Relaxed structures from a DFT study of the etch step *AlF2 + HCl(g) → *AlF2-Cl + H (on 1 O) (HCl splitting its H-Cl bond) on amorphous Al2O3 with 7.2 F per nm²

They can include metastable forms, forms that only their symmetry keeps from distorting, and reference structures, such as a clean host or a free molecule. Many lattices were held, and may come from another functional. Learned potentials proposed many of the starting structures, and made any amorphous part.

A slab (36 Al, 1 Cl, 8 F, 7 H and 53 O atoms), relaxed in r2SCAN+rVV10 with the first 52 atoms held:
105
Lattice="10.3634 0 0 -0.0736 10.699 0 0 0 25" pbc="T T F"
H 0.559 4.656 6
H 9.607 0.713 6.199
H 5.632 10.403 6.731
O 0.467 5.129 6.829
O 9.748 10.666 6.761
H 9.216 6.821 7.071
O 5.081 10.394 7.52
H 5.85 3.325 7.611
H 1.074 0.032 7.696
O 8.667 6.339 7.703
O 9.895 2.857 7.856
O 7.309 9.059 7.923
O 7.394 1.112 8.008
O 5.21 2.731 8.013
O 2.407 3.369 8.13
Al 9.449 4.684 8.081
Al 1.776 5.05 8.104
O 2.843 6.349 8.106
Al 8.641 10.293 8.097
O 1.708 0.529 8.281
Al 1.059 2.227 8.485
Al 5.694 1.061 8.626
O 7.882 4.029 8.639
O 9.609 8.793 8.656
Al 8.473 2.212 8.85
Al 5.698 9.097 8.78
Al 8.071 7.672 8.858
O 3.776 9.044 9.201
Al 3.864 3.176 9.336
O 0.419 4.942 9.326
O 9.387 0.712 9.424
Al 3.141 7.388 9.432
O 4.031 1.361 9.509
O 6.329 7.542 9.528
Al 2.936 10.63 9.5
O 5.972 10.427 9.972
Al 6.879 4.149 10.114
O 0.801 2.328 10.245
O 5.134 4.168 10.174
Al 10.305 8.272 10.16
O 1.593 7.613 10.329
O 9.011 7.104 10.36
O 7.605 2.534 10.503
O 2.728 4.054 10.619
Al 0.226 0.58 10.739
O 4.096 6.629 10.674
Al 0.954 4.024 10.781
O 1.936 10.629 10.955
O 7.274 5.504 11.122
Al 5.875 6.843 11.183
O 9.971 9.604 11.252
Al 4.009 4.947 11.604
Al 8.877 5.967 11.676
Al 5.864 10.079 11.684
O 10.003 4.6 11.821
Al 8.109 1.762 12.026
Al 2.003 7.265 12.051
O 9.811 1.278 12.21
O 6.339 8.366 12.211
O 6.971 0.536 12.483
O 2.45 5.632 12.555
O 4.43 10.537 12.645
O 5.21 5.705 12.653
O 0.338 7.435 12.713
Al 2.583 10.478 12.674
Al 10.098 9.193 12.924
O 7.854 3.209 13.015
O 2.772 8.548 12.986
O 2.289 1.499 13.202
O 5.135 2.48 13.307
Al 9.33 4.081 13.493
O 8.715 5.869 13.506
O 0.928 10.227 13.611
F 0.433 3.164 13.675
Al 0.495 1.271 13.849
O 8.853 8.505 13.937
Al 5.659 0.666 13.959
Al 7.063 8.522 13.967
Al 3.542 2.331 14.072
Al 6.532 3.117 14.219
Al 2.406 5.275 14.297
Al 5.196 5.975 14.389
Al 9.979 7.036 14.392
O 3.259 3.893 14.661
Al 2.786 8.196 14.733
O 6.537 9.995 14.677
O 9.268 1.264 14.759
O 0.727 5.563 14.797
O 3.546 6.581 14.846
O 6.582 7.027 14.765
F 4.145 0.983 15.025
O 6.221 4.651 15.021
Al 7.76 5.583 15.116
O 6.651 1.678 15.157
O 8.793 4.029 15.23
F 1.07 7.981 15.171
Al 7.889 0.483 15.632
F 1.003 1.854 15.585
H 0.534 5.137 15.692
F 3.493 9.302 15.698
F 8.984 6.653 15.866
Al 9.685 2.585 16.048
F 8.334 9.899 16.573
F 8.517 1.763 17.036
Cl 0.388 3.991 17.385

A slab (36 Al, 1 Cl, 8 F, 7 H and 53 O atoms), relaxed in r2SCAN+rVV10 with the first 52 atoms held:
105
Lattice="10.3634 0 0 -0.0736 10.699 0 0 0 25" pbc="T T F"
H 0.559 4.656 6
H 9.607 0.713 6.199
H 5.632 10.403 6.731
O 0.467 5.129 6.829
O 9.748 10.666 6.761
H 9.216 6.821 7.071
O 5.081 10.394 7.52
H 5.85 3.325 7.611
H 1.074 0.032 7.696
O 8.667 6.339 7.703
O 9.895 2.857 7.856
O 7.309 9.059 7.923
O 7.394 1.112 8.008
O 5.21 2.731 8.013
O 2.407 3.369 8.13
Al 9.449 4.684 8.081
Al 1.776 5.05 8.104
O 2.843 6.349 8.106
Al 8.641 10.293 8.097
O 1.708 0.529 8.281
Al 1.059 2.227 8.485
Al 5.694 1.061 8.626
O 7.882 4.029 8.639
O 9.609 8.793 8.656
Al 8.473 2.212 8.85
Al 5.698 9.097 8.78
Al 8.071 7.672 8.858
O 3.776 9.044 9.201
Al 3.864 3.176 9.336
O 0.419 4.942 9.326
O 9.387 0.712 9.424
Al 3.141 7.388 9.432
O 4.031 1.361 9.509
O 6.329 7.542 9.528
Al 2.936 10.63 9.5
O 5.972 10.427 9.972
Al 6.879 4.149 10.114
O 0.801 2.328 10.245
O 5.134 4.168 10.174
Al 10.305 8.272 10.16
O 1.593 7.613 10.329
O 9.011 7.104 10.36
O 7.605 2.534 10.503
O 2.728 4.054 10.619
Al 0.226 0.58 10.739
O 4.096 6.629 10.674
Al 0.954 4.024 10.781
O 1.936 10.629 10.955
O 7.274 5.504 11.122
Al 5.875 6.843 11.183
O 9.971 9.604 11.252
Al 4.009 4.947 11.604
Al 8.888 5.917 11.703
Al 5.903 10.109 11.682
O 10.079 4.572 11.913
Al 2.006 7.236 12.037
Al 8.133 1.868 12.052
O 9.815 1.274 12.24
O 6.336 8.391 12.199
O 7.028 0.574 12.48
O 2.482 5.621 12.533
O 5.21 5.733 12.641
O 0.333 7.445 12.661
Al 2.635 10.427 12.673
O 4.478 10.587 12.656
Al 10.1 9.14 12.902
O 2.81 8.524 12.959
O 8.063 3.24 13.142
O 2.322 1.452 13.315
O 5.271 2.526 13.371
O 8.61 5.94 13.489
O 0.967 10.172 13.553
Al 0.502 1.192 13.708
Al 9.52 4.269 13.794
Al 5.764 0.744 13.93
Al 7.05 8.485 13.919
O 8.833 8.546 13.922
Al 3.641 2.348 14.066
F 0.286 2.894 14.133
Al 6.705 3.226 14.3
Al 2.238 5.228 14.276
Al 9.935 6.947 14.323
Al 5.095 5.979 14.373
O 0.525 5.413 14.481
O 3.164 3.866 14.609
Al 2.732 8.151 14.707
O 6.588 9.99 14.672
O 6.429 7.109 14.824
O 3.433 6.533 14.852
O 9.597 0.661 15.038
O 6.098 4.694 15.035
F 4.296 1.042 15.063
O 6.889 1.693 15.113
F 1.03 7.883 15.132
O 8.596 4.22 15.382
Al 7.554 5.756 15.424
Al 7.845 0.337 15.604
F 3.338 9.367 15.618
H 10.067 0.112 15.687
F 8.96 6.839 15.822
F 8.155 10.253 17.004
Al 8.734 4.011 17.132
F 7.531 5.347 17.239
F 8.112 2.547 17.585
Cl 0.22 4.528 17.955

A slab (36 Al, 1 Cl, 8 F, 7 H and 53 O atoms), relaxed in r2SCAN+rVV10 with the first 52 atoms held:
105
Lattice="10.3634 0 0 -0.0736 10.699 0 0 0 25" pbc="T T F"
H 0.559 4.656 6
H 9.607 0.713 6.199
H 5.632 10.403 6.731
O 0.467 5.129 6.829
O 9.748 10.666 6.761
H 9.216 6.821 7.071
O 5.081 10.394 7.52
H 5.85 3.325 7.611
H 1.074 0.032 7.696
O 8.667 6.339 7.703
O 9.895 2.857 7.856
O 7.309 9.059 7.923
O 7.394 1.112 8.008
O 5.21 2.731 8.013
O 2.407 3.369 8.13
Al 9.449 4.684 8.081
Al 1.776 5.05 8.104
O 2.843 6.349 8.106
Al 8.641 10.293 8.097
O 1.708 0.529 8.281
Al 1.059 2.227 8.485
Al 5.694 1.061 8.626
O 7.882 4.029 8.639
O 9.609 8.793 8.656
Al 8.473 2.212 8.85
Al 5.698 9.097 8.78
Al 8.071 7.672 8.858
O 3.776 9.044 9.201
Al 3.864 3.176 9.336
O 0.419 4.942 9.326
O 9.387 0.712 9.424
Al 3.141 7.388 9.432
O 4.031 1.361 9.509
O 6.329 7.542 9.528
Al 2.936 10.63 9.5
O 5.972 10.427 9.972
Al 6.879 4.149 10.114
O 0.801 2.328 10.245
O 5.134 4.168 10.174
Al 10.305 8.272 10.16
O 1.593 7.613 10.329
O 9.011 7.104 10.36
O 7.605 2.534 10.503
O 2.728 4.054 10.619
Al 0.226 0.58 10.739
O 4.096 6.629 10.674
Al 0.954 4.024 10.781
O 1.936 10.629 10.955
O 7.274 5.504 11.122
Al 5.875 6.843 11.183
O 9.971 9.604 11.252
Al 4.009 4.947 11.604
Al 8.89 5.924 11.7
Al 5.898 10.102 11.68
O 10.077 4.578 11.915
Al 8.13 1.852 12.046
Al 1.995 7.229 12.038
O 9.814 1.274 12.231
O 6.345 8.397 12.209
O 7.017 0.571 12.47
O 2.477 5.617 12.535
O 5.208 5.733 12.642
O 0.313 7.426 12.658
Al 2.631 10.418 12.669
O 4.469 10.573 12.652
Al 10.085 9.131 12.902
O 2.802 8.51 12.959
O 8.049 3.246 13.115
O 2.304 1.442 13.301
O 5.226 2.535 13.301
O 8.596 5.917 13.503
O 0.968 10.148 13.546
Al 0.497 1.17 13.704
Al 9.539 4.236 13.773
Al 5.76 0.729 13.93
O 8.84 8.511 13.938
Al 3.619 2.346 14.04
Al 7.049 8.55 13.962
F 0.293 2.883 14.109
Al 6.64 3.226 14.216
Al 2.235 5.224 14.28
Al 5.084 5.999 14.373
Al 9.944 6.953 14.351
O 0.518 5.411 14.476
O 3.178 3.872 14.596
Al 2.724 8.156 14.708
O 6.588 10.043 14.711
O 6.441 7.112 14.781
O 3.424 6.537 14.86
O 9.593 0.632 14.977
F 4.279 1.055 15.041
O 6.121 4.709 15.004
O 6.829 1.73 15.062
F 1.021 7.875 15.147
Al 7.619 5.729 15.154
O 8.595 4.197 15.362
H 9.946 10.672 15.549
F 3.324 9.375 15.616
Al 7.869 0.492 15.744
F 8.917 6.754 15.846
F 8.204 10.002 16.842
F 8.371 1.88 17.009
Al 8.88 3.541 16.981
Cl 0.564 3.546 17.473
F 7.814 4.519 17.811
